Relaxed structures: Fm-3m KCl(100) on F-43m LuNiSb(100)

2 cells of KCl(100) on 2 of LuNiSb(100), with [010] along [001]; the film is strained by −0.7% and −0.7% in the plane and +0.4% along its normal. The learned potential PET-MAD placed the film on the substrate, for up to three pairs of terminations. DFT then relaxed up to 6 Å on each side of the interface, with the rest of the substrate held and the rest of the film rigid, and the same atoms of each slab alone.

The interface (12 Cl, 12 K, 16 Lu, 16 Ni and 16 Sb atoms), relaxed in r2SCAN+rVV10:
72
Lattice="4.3831 4.3831 0 -4.3831 4.3831 0 0 0 56" pbc="T T F"
Ni 0 6.573 7.127
Sb -0.002 0.011 8.28
Sb -0.003 4.366 8.281
Lu -2.131 2.19 8.357
Lu 2.127 2.19 8.356
Ni -2.193 4.381 9.898
Ni 2.192 4.382 9.898
Sb -2.187 2.188 11.434
Sb 2.185 2.191 11.434
Lu -0.002 4.388 11.427
Lu 0.001 8.76 11.427
Ni 0 2.192 12.975
Ni 0 6.575 12.975
Sb 0 0 14.525
Lu -2.192 2.192 14.525
Lu 2.192 2.192 14.525
Sb 0 4.383 14.525
Ni -2.192 4.383 16.075
Ni 2.192 4.383 16.075
Lu 0 0 17.624
Sb -2.192 2.192 17.624
Sb 2.192 2.192 17.624
Lu 0 4.383 17.624
Ni 0 2.192 19.174
Ni 0 6.575 19.174
Sb 0 0 20.724
Lu -2.192 2.192 20.724
Lu 2.192 2.192 20.724
Sb 0 4.383 20.724
Ni -2.192 4.383 22.273
Ni 2.192 4.383 22.273
Lu 0 0 23.823
Sb -2.192 2.192 23.823
Sb 2.192 2.192 23.823
Lu 0 4.383 23.823
Ni 0 2.192 25.372
Ni 0 6.575 25.372
Lu -2.184 2.194 26.908
Lu 2.183 2.194 26.908
Sb 0 4.392 26.924
Sb 0 8.761 26.921
Ni -2.19 4.386 28.444
Ni 2.189 4.385 28.444
Sb -2.181 2.195 29.993
Sb 2.18 2.195 29.993
Lu -0.001 4.449 30.035
Lu -0.001 8.701 30.022
Ni -0.001 2.176 31.255
Cl -0.003 0.267 33.06
Cl -0.002 4.205 33.051
K -1.968 6.622 33.302
K 1.964 6.622 33.301
K -0.006 0.129 36.306
K -0.006 4.401 36.306
Cl -2.249 2.266 36.378
Cl 2.236 2.266 36.379
Cl -0.014 0.082 39.464
K -2.205 2.274 39.464
K 2.178 2.274 39.464
Cl -0.014 4.465 39.464
K -0.014 0.082 42.597
Cl -2.205 2.274 42.597
Cl 2.178 2.274 42.597
K -0.014 4.465 42.597
Cl -0.01 0.086 45.726
K -2.199 2.278 45.725
K 2.184 2.278 45.725
Cl -0.01 4.469 45.726
K -0.015 0.085 48.824
Cl -2.208 2.276 48.848
Cl 2.176 2.276 48.848
K -0.015 4.468 48.824

The strained slab of Fm-3m KCl(100) alone (12 Cl and 12 K atoms), relaxed in r2SCAN+rVV10:
24
Lattice="4.3831 4.3831 0 -4.3831 4.3831 0 0 0 28.8" pbc="T T F"
Cl -0.016 0.112 6.582
K -2.21 2.299 6.605
K 2.178 2.304 6.609
Cl -0.019 4.488 6.585
K -0.012 0.104 9.703
Cl -2.21 2.286 9.705
Cl 2.176 2.29 9.707
K -0.014 4.477 9.707
Cl -0.011 0.098 12.833
K -2.202 2.289 12.833
K 2.181 2.289 12.833
Cl -0.011 4.481 12.833
K -0.011 0.098 15.966
Cl -2.202 2.289 15.966
Cl 2.181 2.289 15.966
K -0.011 4.481 15.966
Cl -0.007 0.102 19.096
K -2.195 2.294 19.095
K 2.188 2.294 19.095
Cl -0.007 4.485 19.096
K -0.012 0.1 22.193
Cl -2.204 2.292 22.218
Cl 2.179 2.292 22.218
K -0.011 4.483 22.193
